Relaxed point defects in W2AlB2 (P4/mbm)

Each is one defect in a periodic cell, named by the atoms that it adds and removes. Nearby atoms may have rearranged, and its site needn't be the most stable one. Unless it was free, the lattice is the bulk crystal's, which may come from another functional.

One Al vacancy (Al15B32W32), relaxed in r2SCAN:
79
Lattice="5.8585 5.8585 -6.3157 5.8585 -5.8585 -6.3157 -5.8585 -5.8585 -6.3157" pbc="T T T"
W 3.973 -6.857 -15.83
W 4.86 -3.973 -15.83
B 2.28 -6.526 -14.22
B 3.602 -5.19 -14.22
B 6.527 -3.602 -14.22
Al 2.929 -2.929 -14.21
B 5.191 -2.28 -14.22
W 1.025 -7.763 -12.629
W 3.952 -6.881 -12.636
W 1.905 -4.83 -12.637
W 4.836 -3.952 -12.636
W 0.999 -1.886 -12.591
W 6.887 -1.905 -12.637
W 3.954 -1.025 -12.629
W 9.831 -0.999 -12.591
B 0.684 -9.442 -11.052
B -0.649 -8.11 -11.052
B 2.264 -6.517 -11.052
Al 0 -5.859 -11.052
B 3.596 -5.192 -11.052
B 0.649 -3.607 -11.052
B 6.525 -3.596 -11.052
Al 2.933 -2.936 -11.052
Al 8.781 -2.933 -11.052
B -0.684 -2.275 -11.052
B 5.2 -2.264 -11.052
B 2.275 -0.684 -11.052
B 8.11 -0.649 -11.052
Al 5.859 0 -11.052
B 3.607 0.649 -11.052
B 9.442 0.684 -11.052
W 1.025 -7.763 -9.476
W -1.905 -6.887 -9.468
W 3.952 -6.881 -9.469
W 1.905 -4.83 -9.468
W -1.025 -3.954 -9.476
W 4.836 -3.952 -9.469
W 0.999 -1.886 -9.514
W 6.887 -1.905 -9.468
W 3.954 -1.025 -9.476
W 1.886 0.999 -9.514
W 7.763 1.025 -9.476
W 4.83 1.905 -9.468
B -3.602 -6.527 -7.885
B 2.28 -6.526 -7.885
Al 0 -5.859 -7.895
B -2.28 -5.191 -7.885
B 3.602 -5.19 -7.885
B 0.668 -3.579 -7.904
B 6.527 -3.602 -7.885
Al -2.929 -2.929 -7.895
Al 2.929 -2.929 -7.895
B -0.669 -2.256 -7.904
B 5.191 -2.28 -7.885
B 2.256 -0.669 -7.904
Al 0 0 -7.895
Al 5.859 0 -7.895
B 3.579 0.668 -7.904
B 6.526 2.28 -7.885
Al 2.929 2.929 -7.895
B 5.19 3.602 -7.885
W -3.973 -4.86 -6.275
W 1.904 -4.833 -6.314
W -1.029 -3.954 -6.321
W 4.86 -3.973 -6.275
W 1.023 -1.906 -6.32
W 3.954 -1.029 -6.321
W 1.906 1.023 -6.32
W 4.833 1.904 -6.314
B 0.658 -3.595 -4.737
Al -2.922 -2.925 -4.737
Al 2.925 -2.922 -4.737
B -0.666 -2.262 -4.737
B 2.262 -0.666 -4.737
Al 0 0 -4.737
B 3.595 0.658 -4.737
W 1.023 -1.906 -3.154
W 1.906 1.023 -3.154
Al 0 0 -1.578
